Relaxed structures: Pna21 MgSiN2(120) on P-31m Li2ZrF6(10-11)

1 cell of MgSiN2(120) on 2 of Li2ZrF6(10-11), with [001] along [1-210]; the film is strained by +1.6% and −1.4% in the plane and +0.0% along its normal. The learned potential PET-MAD placed the film on the substrate, for up to three pairs of terminations. DFT then relaxed up to 6 Å on each side of the interface, with the rest of the substrate held and the rest of the film rigid, and the same atoms of each slab alone.

The interface (72 F, 24 Li, 28 Mg, 56 N, 28 Si and 12 Zr atoms), relaxed in r2SCAN+rVV10:
220
Lattice="4.9053 0 0 0 12.5385 0 0 0 51.84" pbc="T T F"
F 0.808 5.822 6.8
F 3.261 12.091 6.8
F 0.829 0.865 7.786
F 3.282 7.134 7.786
Li 4.775 2.345 8.297
F 4.025 4.186 8.306
Li 2.322 8.615 8.297
F 1.573 10.456 8.306
Zr 4.83 6.074 8.479
Zr 2.377 12.343 8.479
F 3.147 1.697 8.781
F 0.694 7.966 8.781
Li 2.479 3.481 9.295
Li 0.027 9.751 9.295
F 1.578 5.219 9.389
F 4.03 11.489 9.389
F 0.795 2.676 9.92
F 3.248 8.945 9.92
F 4.08 6.149 10.417
F 1.628 12.418 10.417
F 3.272 3.599 10.988
F 0.82 9.869 10.988
Li 2.45 5.433 11.188
Li 4.902 11.702 11.188
F 4.098 0.923 11.514
F 1.645 7.192 11.514
Zr 0.013 2.745 11.802
Zr 2.466 9.014 11.802
F 0.837 4.568 12.008
F 3.29 10.838 12.008
Li 2.443 0.067 12.231
Li 4.895 6.337 12.231
F 1.64 1.843 12.572
F 4.093 8.112 12.572
F 3.271 5.513 13.056
F 0.818 11.783 13.056
F 4.087 2.804 13.629
F 1.635 9.074 13.629
F 3.269 0.204 14.098
F 0.816 6.474 14.098
Li 2.453 1.984 14.384
Li 0 8.253 14.384
F 1.635 3.763 14.669
F 4.087 10.032 14.669
Zr 2.453 5.598 14.905
Zr 0 11.867 14.905
F 0.818 1.165 15.14
F 3.271 7.434 15.14
Li 0 2.943 15.425
Li 2.453 9.213 15.425
F 4.089 4.723 15.711
F 1.636 10.992 15.711
F 3.271 2.123 16.18
F 0.818 8.392 16.18
F 1.635 5.683 16.753
F 4.087 11.952 16.753
F 0.816 3.083 17.222
F 3.269 9.352 17.222
Li 0 4.862 17.508
Li 2.453 11.132 17.508
F 1.635 0.372 17.793
F 4.087 6.641 17.793
Zr 2.453 2.208 18.029
Zr 0 8.477 18.029
F 3.271 4.043 18.264
F 0.818 10.312 18.264
Li 2.453 5.822 18.55
Li 0 12.091 18.55
F 4.089 1.332 18.835
F 1.636 7.601 18.835
F 0.818 5.001 19.304
F 3.271 11.271 19.304
F 1.635 2.292 19.878
F 4.087 8.562 19.878
F 3.297 5.912 20.325
F 0.812 12.277 20.362
Li 4.855 1.471 20.625
Li 2.474 7.68 20.566
F 1.642 9.505 20.858
F 4.123 3.198 20.95
Zr 2.426 11.325 21.13
Zr 0.009 5.056 21.198
F 0.888 6.867 21.434
F 3.209 0.638 21.458
Li 0.069 8.726 21.668
Li 2.519 2.483 21.78
F 4.123 10.583 21.911
F 1.6 4.148 22.055
F 3.368 7.861 22.234
F 4.007 5.148 22.961
F 1.628 11.549 22.983
F 0.813 1.601 23.305
F 0.968 8.884 23.364
F 3.229 2.383 23.537
Li 4.773 10.961 23.779
Li 2.262 0.611 23.851
Li 2.334 4.152 23.96
Zr 2.64 7.995 24.075
F 3.439 9.801 24.289
F 1.82 6.148 24.355
F 3.987 0.075 24.583
F 0.573 3.769 24.77
F 4.264 7.204 24.83
Zr 4.606 1.981 25.11
Li 0.144 5.595 25.223
F 1.643 0.814 25.673
F 2.91 3.26 25.727
F 2.039 8.553 25.974
N 4.745 2.12 27.192
N 0.091 5.612 27.174
Mg 1.954 2.471 27.304
Mg 1.816 11.947 27.329
Si 1.665 8.773 27.614
N 0.03 8.961 27.587
N 4.704 11.834 27.7
Si 1.591 5.684 27.786
Mg 4.331 3.987 28.174
N 2.217 7.213 28.2
Mg 4.263 7.204 28.246
N 2.498 10.134 28.179
Si 4.288 0.84 28.322
Si 4.239 10.312 28.341
N 2.274 4.264 28.438
N 2.554 0.933 28.54
N 0.083 1.119 29.889
Si 1.802 1.105 30.096
N 4.635 10.224 30.079
Si 1.798 4.186 30.156
N 0.079 4.418 30.192
Mg 1.849 10.472 30.156
Mg 1.841 7.282 30.263
N 4.654 7.277 30.4
N 2.236 2.649 30.838
N 2.524 5.498 31.009
Mg 4.32 12.064 31.03
Mg 4.327 2.658 31.066
Si 4.25 5.712 31.097
Si 4.234 8.858 31.093
N 2.222 12.289 31.147
N 2.507 8.873 31.313
N 0.061 9.06 32.649
N 4.674 5.635 32.807
Mg 1.863 2.717 32.892
Mg 1.863 5.878 32.92
Si 1.785 9.072 32.864
Si 1.786 12.196 32.859
N 0.065 12.399 32.968
N 4.669 2.714 33.145
N 2.216 10.636 33.565
N 2.517 0.952 33.746
Si 4.239 4.28 33.846
Mg 4.314 7.476 33.793
Mg 4.316 10.634 33.819
Si 4.239 1.155 33.853
N 2.22 7.719 33.905
N 2.515 4.291 34.062
N 0.061 4.502 35.397
N 4.674 1.076 35.556
Si 1.785 4.513 35.612
Si 1.786 7.638 35.607
Mg 1.863 10.697 35.64
Mg 1.863 1.32 35.668
N 0.065 7.841 35.716
N 4.669 10.694 35.893
N 2.216 6.077 36.313
Mg 4.314 2.917 36.541
N 2.517 8.932 36.494
Mg 4.316 6.076 36.567
Si 4.239 9.134 36.602
Si 4.239 12.26 36.594
N 2.22 3.161 36.653
N 2.515 12.271 36.81
N 0.061 12.482 38.145
N 4.674 9.056 38.304
Si 1.786 3.079 38.355
Mg 1.863 6.138 38.389
Mg 1.863 9.3 38.416
Si 1.785 12.493 38.361
N 0.065 3.282 38.464
N 4.669 6.136 38.641
N 2.216 1.519 39.062
N 2.517 4.373 39.242
Mg 4.316 1.517 39.316
Si 4.239 4.576 39.35
Si 4.239 7.701 39.342
Mg 4.314 10.897 39.289
N 2.22 11.14 39.401
N 2.515 7.712 39.558
N 0.062 7.908 40.895
N 4.683 4.486 41.044
Si 1.788 7.927 41.112
Si 1.796 11.064 41.112
Mg 1.868 1.572 41.158
Mg 1.856 4.713 41.16
N 0.071 11.264 41.197
N 4.674 1.564 41.389
N 2.2 9.489 41.821
Mg 4.299 9.513 41.943
Mg 4.308 6.284 41.972
N 2.523 12.341 42.009
Si 4.234 0.021 42.071
Si 4.221 3.13 42.087
N 2.205 6.567 42.138
N 2.512 3.163 42.255
N 0.062 3.321 43.638
N 4.713 12.41 43.793
Si 1.817 3.287 43.875
Si 1.815 6.402 43.858
N 0.076 6.638 43.99
Mg 1.799 9.532 44.003
Mg 1.847 0.173 44.076
N 4.68 9.508 44.074
Si 4.1 7.968 44.441
N 2.222 4.888 44.493
Si 4 11.044 44.506
Mg 4.248 1.719 44.726
Mg 4.236 4.858 44.712
N 2.508 7.748 44.692
N 2.242 1.98 44.847
N 2.494 11.068 45.057

The strained slab of Pna21 MgSiN2(120) alone (28 Mg, 56 N and 28 Si atoms), relaxed in r2SCAN+rVV10:
112
Lattice="4.9053 0 0 0 12.5385 0 0 0 32" pbc="T T F"
N 0.025 5.68 7.041
N 4.685 2.232 7.252
Mg 1.79 2.489 7.352
N 0.035 9 7.409
Mg 1.766 11.901 7.383
Si 1.531 5.703 7.598
N 4.665 11.863 7.603
Si 1.629 8.788 7.662
Mg 4.285 4.038 8.017
N 2.215 7.245 8.022
Mg 4.239 7.218 8.093
N 2.51 10.122 8.109
Si 4.25 0.924 8.22
Si 4.251 10.35 8.237
N 2.242 4.33 8.307
N 2.498 0.894 8.461
N 0.04 1.053 9.842
Si 1.75 1.086 10.012
Si 1.766 4.193 10.027
N 4.641 10.19 9.96
N 0.054 4.415 10.088
Mg 1.838 10.471 10.118
Mg 1.829 7.249 10.151
N 4.64 7.269 10.274
N 2.204 2.649 10.713
Mg 4.302 2.647 10.936
N 2.505 5.494 10.9
Mg 4.29 12.043 10.941
Si 4.232 5.694 10.986
Si 4.223 8.831 10.986
N 2.211 12.269 11.059
N 2.494 8.851 11.205
N 0.044 9.044 12.544
N 4.656 5.619 12.703
Mg 1.845 2.701 12.788
Mg 1.846 5.862 12.815
Si 1.767 9.056 12.76
Si 1.769 12.18 12.754
N 0.048 12.383 12.863
N 4.651 2.698 13.04
N 2.199 10.62 13.461
N 2.499 0.936 13.641
Si 4.221 1.139 13.749
Si 4.221 4.264 13.741
Mg 4.297 7.46 13.688
Mg 4.299 10.618 13.715
N 2.203 7.703 13.8
N 2.498 4.275 13.957
N 0.044 4.486 15.292
N 4.656 1.06 15.451
Si 1.767 4.497 15.508
Si 1.769 7.622 15.502
Mg 1.845 10.681 15.536
Mg 1.846 1.304 15.563
N 0.048 7.825 15.611
N 4.651 10.678 15.789
N 2.199 6.061 16.209
Mg 4.297 2.901 16.436
N 2.499 8.916 16.389
N 2.203 3.145 16.549
Mg 4.299 6.06 16.463
Si 4.221 9.118 16.497
Si 4.221 12.244 16.489
N 2.498 12.255 16.706
N 0.044 12.466 18.04
N 4.656 9.04 18.199
Si 1.769 3.063 18.25
Mg 1.845 6.122 18.284
Mg 1.846 9.284 18.311
Si 1.767 12.477 18.256
N 0.048 3.266 18.359
N 4.651 6.12 18.537
N 2.199 1.502 18.957
N 2.499 4.357 19.137
Mg 4.299 1.501 19.211
Si 4.221 4.56 19.245
Si 4.221 7.685 19.238
Mg 4.297 10.881 19.184
N 2.203 11.124 19.297
N 2.498 7.696 19.454
N 0.044 7.892 20.791
N 4.665 4.47 20.939
Si 1.77 7.911 21.008
Si 1.778 11.048 21.007
Mg 1.85 1.556 21.054
Mg 1.839 4.697 21.055
N 0.053 11.248 21.092
N 4.657 1.548 21.285
N 2.183 9.473 21.717
Mg 4.282 9.497 21.839
Mg 4.29 6.268 21.868
N 2.505 12.325 21.904
Si 4.217 0.005 21.967
Si 4.203 3.114 21.982
N 2.188 6.551 22.033
N 2.494 3.147 22.15
N 0.045 3.305 23.533
N 4.696 12.394 23.688
Si 1.799 3.271 23.77
Si 1.798 6.386 23.754
N 0.059 6.622 23.885
Mg 1.782 9.516 23.898
Mg 1.83 0.157 23.971
N 4.662 9.492 23.969
Si 4.083 7.952 24.337
N 2.205 4.873 24.389
Si 3.982 11.028 24.402
Mg 4.231 1.703 24.621
Mg 4.219 4.842 24.608
N 2.49 7.732 24.587
N 2.225 1.964 24.742
N 2.476 11.052 24.952
